Relaxed structures from a DFT study of CH3CH(CH3)CH2C(CH3)CH3 adsorbed on Ru(10-15)

They can include metastable forms and reference structures, such as a clean host or a free molecule. Learned potentials proposed many of the starting structures, and made any amorphous part.

A slab (C7H15Ru80), relaxed in rev-vdW-DF2 with the first 40 atoms held:
102
Lattice="12.5651 0 0 -1.1695 10.7792 0 0 0 25" pbc="T T F"
Ru 6.883 0.747 6
Ru 6.591 3.442 6
Ru 6.299 6.136 6
Ru 6.006 8.831 6
Ru 0.308 0.034 6.134
Ru 0.016 2.728 6.134
Ru -0.276 5.423 6.134
Ru -0.569 8.118 6.134
Ru 4.544 1.856 6.803
Ru 4.252 4.551 6.803
Ru 3.96 7.246 6.803
Ru 3.667 9.941 6.803
Ru 10.535 1.143 6.937
Ru 10.242 3.838 6.937
Ru 9.95 6.533 6.937
Ru 9.657 9.227 6.937
Ru 2.498 0.271 7.607
Ru 2.205 2.966 7.607
Ru 1.913 5.661 7.607
Ru 1.621 8.355 7.607
Ru 8.196 2.252 7.741
Ru 7.903 4.947 7.741
Ru 7.611 7.642 7.741
Ru 7.318 10.337 7.741
Ru 0.159 1.381 8.411
Ru -0.134 4.075 8.411
Ru -0.426 6.77 8.411
Ru -0.718 9.465 8.411
Ru 6.149 0.667 8.544
Ru 5.857 3.362 8.544
Ru 5.564 6.057 8.544
Ru 5.272 8.752 8.544
Ru 10.385 2.49 9.214
Ru 10.092 5.185 9.214
Ru 9.8 7.88 9.214
Ru 9.508 10.574 9.214
Ru 3.81 1.777 9.348
Ru 3.518 4.471 9.348
Ru 3.225 7.166 9.348
Ru 2.933 9.861 9.348
Ru 8.35 0.906 10.01
Ru 8.056 3.599 10.009
Ru 7.762 6.296 10.007
Ru 7.469 8.992 10.004
Ru 1.767 0.189 10.115
Ru 1.476 2.891 10.114
Ru 1.182 5.581 10.111
Ru 0.889 8.279 10.111
Ru 6 2.015 10.795
Ru 5.71 4.711 10.795
Ru 5.416 7.404 10.795
Ru 5.127 10.099 10.793
Ru 11.969 1.302 10.936
Ru 11.682 3.991 10.942
Ru 11.389 6.699 10.948
Ru 11.089 9.378 10.945
Ru 3.929 0.428 11.643
Ru 3.638 3.119 11.646
Ru 3.344 5.813 11.645
Ru 3.051 8.51 11.647
Ru 9.626 2.409 11.744
Ru 9.339 5.103 11.713
Ru 9.062 7.798 11.716
Ru 8.759 10.489 11.736
Ru 1.586 1.538 12.32
Ru 1.284 4.227 12.327
Ru 1.008 6.936 12.318
Ru 0.703 9.617 12.332
Ru 7.551 0.821 12.471
Ru 7.259 3.514 12.47
Ru 6.962 6.207 12.471
Ru 6.671 8.907 12.468
Ru 11.896 2.631 13.09
Ru 11.619 5.342 13.116
Ru 11.376 8.022 13.147
Ru 11.014 10.772 13.092
Ru 5.326 1.941 13.233
Ru 5.035 4.636 13.231
Ru 4.743 7.331 13.229
Ru 4.446 10.025 13.228
H 10.069 5.642 14.443
H 8.575 7.852 14.849
H 11.798 5.739 15.159
C 10.734 7.608 15.151
C 10.725 6.087 15.264
H 9.429 9.35 15.267
C 9.395 8.264 15.459
H 8.47 4.426 15.661
H 0.273 7.785 15.779
H 10.83 3.41 15.887
H -0.65 9.305 15.881
C -0.715 8.213 16.009
H 8.114 6.033 16.329
C 8.698 5.118 16.49
H 9.136 8.131 16.529
C 10.206 5.383 16.554
C 10.964 4.071 16.765
H 12.043 4.24 16.896
H 11.64 8.025 17.082
H 8.349 4.65 17.423
H 10.424 6.057 17.403
H 10.586 3.53 17.645

A slab (C7H15Ru80), relaxed in rev-vdW-DF2 with the first 40 atoms held:
102
Lattice="12.5651 0 0 -1.1695 10.7792 0 0 0 25" pbc="T T F"
Ru 6.883 0.747 6
Ru 6.591 3.442 6
Ru 6.299 6.136 6
Ru 6.006 8.831 6
Ru 0.308 0.034 6.134
Ru 0.016 2.728 6.134
Ru -0.276 5.423 6.134
Ru -0.569 8.118 6.134
Ru 4.544 1.856 6.803
Ru 4.252 4.551 6.803
Ru 3.96 7.246 6.803
Ru 3.667 9.941 6.803
Ru 10.535 1.143 6.937
Ru 10.242 3.838 6.937
Ru 9.95 6.533 6.937
Ru 9.657 9.227 6.937
Ru 2.498 0.271 7.607
Ru 2.205 2.966 7.607
Ru 1.913 5.661 7.607
Ru 1.621 8.355 7.607
Ru 8.196 2.252 7.741
Ru 7.903 4.947 7.741
Ru 7.611 7.642 7.741
Ru 7.318 10.337 7.741
Ru 0.159 1.381 8.411
Ru -0.134 4.075 8.411
Ru -0.426 6.77 8.411
Ru -0.718 9.465 8.411
Ru 6.149 0.667 8.544
Ru 5.857 3.362 8.544
Ru 5.564 6.057 8.544
Ru 5.272 8.752 8.544
Ru 10.385 2.49 9.214
Ru 10.092 5.185 9.214
Ru 9.8 7.88 9.214
Ru 9.508 10.574 9.214
Ru 3.81 1.777 9.348
Ru 3.518 4.471 9.348
Ru 3.225 7.166 9.348
Ru 2.933 9.861 9.348
Ru 8.345 0.909 10.007
Ru 8.056 3.602 10.006
Ru 7.761 6.293 10.009
Ru 7.467 8.991 10.009
Ru 1.769 0.187 10.119
Ru 1.476 2.884 10.112
Ru 1.185 5.581 10.117
Ru 0.885 8.274 10.117
Ru 6.005 2.015 10.793
Ru 5.713 4.71 10.795
Ru 5.42 7.406 10.794
Ru 5.125 10.099 10.795
Ru 11.972 1.302 10.937
Ru 11.682 3.99 10.938
Ru 11.393 6.713 10.948
Ru 11.09 9.391 10.934
Ru 3.923 0.421 11.647
Ru 3.635 3.12 11.646
Ru 3.351 5.81 11.641
Ru 9.626 2.409 11.735
Ru 9.335 5.103 11.736
Ru 9.035 7.8 11.709
Ru 3.046 8.511 11.654
Ru 8.747 10.497 11.717
Ru 1.578 1.526 12.323
Ru 1.294 4.227 12.316
Ru 1.03 6.916 12.315
Ru 0.703 9.62 12.327
Ru 7.547 0.818 12.472
Ru 7.262 3.517 12.471
Ru 6.966 6.207 12.474
Ru 6.672 8.907 12.473
Ru 11.896 2.659 13.077
Ru 11.612 5.327 13.09
Ru 11.018 10.759 13.104
Ru 5.319 1.939 13.228
Ru 5.033 4.633 13.232
Ru 4.738 7.33 13.23
Ru 11.285 7.992 13.186
Ru 4.445 10.027 13.232
H 9.815 8.374 14.261
H 10.798 0.069 14.731
H 11.009 5.432 15.048
C 11.691 7.547 15.238
C 10.28 8.067 15.332
H 11.399 10.656 15.272
H 0.236 5.665 15.395
C 11.791 6.068 15.571
H 9.589 7.238 15.559
H 1.224 7.851 15.615
H 0.32 9.364 15.596
H 7.848 9.36 15.592
C 10.328 10.626 15.583
C 0.262 8.31 15.893
C 9.936 9.287 16.212
H 11.366 0.689 16.279
C 8.436 9.293 16.523
H 11.548 5.87 16.636
H 0.18 8.264 16.999
H 8.133 8.376 17.049
H 10.499 9.173 17.157
H 8.167 10.155 17.153

A slab (C7H15Ru80), relaxed in rev-vdW-DF2 with the first 40 atoms held:
102
Lattice="12.5651 0 0 -1.1695 10.7792 0 0 0 25" pbc="T T F"
Ru 6.883 0.747 6
Ru 6.591 3.442 6
Ru 6.299 6.136 6
Ru 6.006 8.831 6
Ru 0.308 0.034 6.134
Ru 0.016 2.728 6.134
Ru -0.276 5.423 6.134
Ru -0.569 8.118 6.134
Ru 4.544 1.856 6.803
Ru 4.252 4.551 6.803
Ru 3.96 7.246 6.803
Ru 3.667 9.941 6.803
Ru 10.535 1.143 6.937
Ru 10.242 3.838 6.937
Ru 9.95 6.533 6.937
Ru 9.657 9.227 6.937
Ru 2.498 0.271 7.607
Ru 2.205 2.966 7.607
Ru 1.913 5.661 7.607
Ru 1.621 8.355 7.607
Ru 8.196 2.252 7.741
Ru 7.903 4.947 7.741
Ru 7.611 7.642 7.741
Ru 7.318 10.337 7.741
Ru 0.159 1.381 8.411
Ru -0.134 4.075 8.411
Ru -0.426 6.77 8.411
Ru -0.718 9.465 8.411
Ru 6.149 0.667 8.544
Ru 5.857 3.362 8.544
Ru 5.564 6.057 8.544
Ru 5.272 8.752 8.544
Ru 10.385 2.49 9.214
Ru 10.092 5.185 9.214
Ru 9.8 7.88 9.214
Ru 9.508 10.574 9.214
Ru 3.81 1.777 9.348
Ru 3.518 4.471 9.348
Ru 3.225 7.166 9.348
Ru 2.933 9.861 9.348
Ru 8.349 0.906 10.009
Ru 8.057 3.601 10.009
Ru 7.762 6.296 10.009
Ru 7.47 8.991 10.007
Ru 1.769 0.189 10.118
Ru 1.475 2.887 10.114
Ru 1.183 5.58 10.114
Ru 0.89 8.275 10.113
Ru 6.002 2.015 10.794
Ru 5.71 4.711 10.795
Ru 5.416 7.404 10.797
Ru 5.126 10.099 10.795
Ru 11.966 1.308 10.937
Ru 11.679 3.988 10.948
Ru 11.385 6.691 10.926
Ru 11.082 9.389 10.924
Ru 3.927 0.426 11.647
Ru 3.633 3.12 11.65
Ru 3.343 5.815 11.646
Ru 3.053 8.51 11.643
Ru 9.625 2.41 11.746
Ru 9.337 5.108 11.73
Ru 9.067 7.796 11.72
Ru 8.757 10.491 11.737
Ru 1.582 1.536 12.32
Ru 1.294 4.222 12.32
Ru 0.997 6.924 12.309
Ru 0.694 9.61 12.331
Ru 7.551 0.822 12.472
Ru 7.26 3.516 12.469
Ru 6.964 6.206 12.473
Ru 6.674 8.906 12.47
Ru 11.898 2.636 13.093
Ru 11.603 5.344 13.113
Ru 11.32 8.027 13.127
Ru 11.001 10.768 13.086
Ru 5.323 1.941 13.231
Ru 5.033 4.636 13.231
Ru 4.742 7.333 13.234
Ru 4.45 10.027 13.231
H 1.146 9.078 14.493
H 1.547 6.699 14.924
H -0.309 5.807 15.083
H 9.019 7.646 15.119
H 10.42 5.749 15.18
C 11.213 7.788 15.239
H 2.978 7.612 15.423
H 9.616 9.297 15.398
C 11.332 6.289 15.515
C 9.797 8.234 15.63
C 1.138 8.759 15.572
C 1.908 7.447 15.652
C -0.336 8.668 15.996
H -0.733 9.7 15.977
H 2.881 9.998 15.975
H 2.499 0.049 16.243
C 1.851 9.865 16.349
H 11.428 6.055 16.596
H 1.843 7.003 16.661
H 9.654 8.106 16.724
H -0.361 8.358 17.066
H 1.914 9.621 17.422

A slab (C7H15Ru80), relaxed in rev-vdW-DF2 with the first 40 atoms held:
102
Lattice="12.5651 0 0 -1.1695 10.7792 0 0 0 25" pbc="T T F"
Ru 6.883 0.747 6
Ru 6.591 3.442 6
Ru 6.299 6.136 6
Ru 6.006 8.831 6
Ru 0.308 0.034 6.134
Ru 0.016 2.728 6.134
Ru -0.276 5.423 6.134
Ru -0.569 8.118 6.134
Ru 4.544 1.856 6.803
Ru 4.252 4.551 6.803
Ru 3.96 7.246 6.803
Ru 3.667 9.941 6.803
Ru 10.535 1.143 6.937
Ru 10.242 3.838 6.937
Ru 9.95 6.533 6.937
Ru 9.657 9.227 6.937
Ru 2.498 0.271 7.607
Ru 2.205 2.966 7.607
Ru 1.913 5.661 7.607
Ru 1.621 8.355 7.607
Ru 8.196 2.252 7.741
Ru 7.903 4.947 7.741
Ru 7.611 7.642 7.741
Ru 7.318 10.337 7.741
Ru 0.159 1.381 8.411
Ru -0.134 4.075 8.411
Ru -0.426 6.77 8.411
Ru -0.718 9.465 8.411
Ru 6.149 0.667 8.544
Ru 5.857 3.362 8.544
Ru 5.564 6.057 8.544
Ru 5.272 8.752 8.544
Ru 10.385 2.49 9.214
Ru 10.092 5.185 9.214
Ru 9.8 7.88 9.214
Ru 9.508 10.574 9.214
Ru 3.81 1.777 9.348
Ru 3.518 4.471 9.348
Ru 3.225 7.166 9.348
Ru 2.933 9.861 9.348
Ru 8.347 0.902 10.006
Ru 8.054 3.602 10.005
Ru 7.76 6.297 10.003
Ru 7.472 8.99 10.009
Ru 1.768 0.194 10.114
Ru 1.475 2.891 10.118
Ru 1.174 5.584 10.118
Ru 0.89 8.273 10.117
Ru 6.003 2.014 10.794
Ru 5.709 4.71 10.792
Ru 5.421 7.403 10.793
Ru 5.127 10.101 10.792
Ru 11.972 1.298 10.941
Ru 11.098 9.383 10.933
Ru 11.685 3.998 10.952
Ru 11.396 6.679 10.963
Ru 3.928 0.427 11.643
Ru 3.633 3.12 11.646
Ru 3.339 5.813 11.649
Ru 3.052 8.515 11.641
Ru 9.622 2.402 11.715
Ru 9.336 5.094 11.722
Ru 9.042 7.792 11.732
Ru 8.748 10.49 11.737
Ru 1.577 1.535 12.325
Ru 1.311 4.221 12.317
Ru 1.038 6.955 12.323
Ru 0.712 9.623 12.317
Ru 7.55 0.821 12.471
Ru 7.253 3.511 12.467
Ru 6.966 6.213 12.467
Ru 6.671 8.902 12.472
Ru 11.886 2.636 13.1
Ru 11.315 8.082 13.101
Ru 11.022 10.737 13.073
Ru 5.322 1.942 13.23
Ru 5.032 4.637 13.229
Ru 11.602 5.303 13.186
Ru 4.736 7.33 13.229
Ru 4.446 10.026 13.231
H 0.005 5.983 14.627
H 10.189 2.587 14.872
H 8.645 4.407 14.954
H -0.643 8.399 15.026
H 12.014 2.834 15.124
C 10.776 4.689 15.069
H 9.085 6.107 15.064
H 10.191 7.718 15.125
C 10.965 3.211 15.357
C 9.36 5.106 15.416
C 11.932 5.53 15.54
C 11.112 7.961 15.688
H 0.149 4.889 15.981
H 1.202 7.444 16.326
H 10.903 2.987 16.443
C 11.702 6.764 16.434
H 10.855 8.79 16.365
H 9.201 5.062 16.514
C 0.458 7.173 17.093
H 10.986 6.464 17.223
H 0.876 6.354 17.697
H 0.319 8.044 17.75

A slab (C7H15Ru80), relaxed in rev-vdW-DF2 with the first 40 atoms held:
102
Lattice="12.5651 0 0 -1.1695 10.7792 0 0 0 25" pbc="T T F"
Ru 6.883 0.747 6
Ru 6.591 3.442 6
Ru 6.299 6.136 6
Ru 6.006 8.831 6
Ru 0.308 0.034 6.134
Ru 0.016 2.728 6.134
Ru -0.276 5.423 6.134
Ru -0.569 8.118 6.134
Ru 4.544 1.856 6.803
Ru 4.252 4.551 6.803
Ru 3.96 7.246 6.803
Ru 3.667 9.941 6.803
Ru 10.535 1.143 6.937
Ru 10.242 3.838 6.937
Ru 9.95 6.533 6.937
Ru 9.657 9.227 6.937
Ru 2.498 0.271 7.607
Ru 2.205 2.966 7.607
Ru 1.913 5.661 7.607
Ru 1.621 8.355 7.607
Ru 8.196 2.252 7.741
Ru 7.903 4.947 7.741
Ru 7.611 7.642 7.741
Ru 7.318 10.337 7.741
Ru 0.159 1.381 8.411
Ru -0.134 4.075 8.411
Ru -0.426 6.77 8.411
Ru -0.718 9.465 8.411
Ru 6.149 0.667 8.544
Ru 5.857 3.362 8.544
Ru 5.564 6.057 8.544
Ru 5.272 8.752 8.544
Ru 10.385 2.49 9.214
Ru 10.092 5.185 9.214
Ru 9.8 7.88 9.214
Ru 9.508 10.574 9.214
Ru 3.81 1.777 9.348
Ru 3.518 4.471 9.348
Ru 3.225 7.166 9.348
Ru 2.933 9.861 9.348
Ru 8.346 0.905 10.007
Ru 8.054 3.602 10.004
Ru 7.765 6.296 10.01
Ru 7.472 8.989 10.009
Ru 1.766 0.191 10.111
Ru 1.474 2.887 10.114
Ru 1.181 5.58 10.112
Ru 0.89 8.278 10.116
Ru 6.001 2.015 10.794
Ru 5.711 4.709 10.794
Ru 5.416 7.404 10.794
Ru 5.125 10.101 10.795
Ru 11.973 1.308 10.944
Ru 11.677 3.985 10.946
Ru 11.385 6.698 10.937
Ru 11.096 9.381 10.949
Ru 3.929 0.424 11.645
Ru 3.635 3.119 11.647
Ru 3.343 5.818 11.645
Ru 3.05 8.509 11.646
Ru 9.643 2.408 11.714
Ru 9.342 5.1 11.734
Ru 9.041 7.797 11.743
Ru 8.753 10.495 11.721
Ru 1.591 1.544 12.321
Ru 1.295 4.222 12.324
Ru 1.001 6.929 12.318
Ru 0.703 9.618 12.326
Ru 7.547 0.816 12.47
Ru 7.255 3.518 12.467
Ru 6.966 6.21 12.471
Ru 6.674 8.906 12.469
Ru 11.957 2.641 13.133
Ru 11.597 5.369 13.095
Ru 11.313 8.032 13.093
Ru 11.019 10.731 13.119
Ru 5.326 1.942 13.23
Ru 5.031 4.636 13.229
Ru 4.739 7.331 13.232
Ru 4.448 10.025 13.231
H 10.687 0.27 14.786
H 9.194 2.204 14.82
H 11.944 4.941 15.059
H 12.494 0.442 15.197
C 11.34 2.338 15.163
H 9.735 3.843 15.202
H 1.854 4.776 15.269
C 11.451 0.832 15.378
C 9.906 2.781 15.432
H 0.82 2.692 15.759
C -0.184 3.056 16.04
C -0.176 4.598 16.05
C 1.248 5.145 16.113
H 1.259 6.245 16.079
H 11.254 0.532 16.429
H 9.651 2.611 16.499
H 1.732 4.822 17.05
H 12.223 2.717 17.089
H 10.48 4.854 17.105
C 11.516 5.216 17.141
H 11.499 6.312 17.051
H 11.928 4.966 18.133
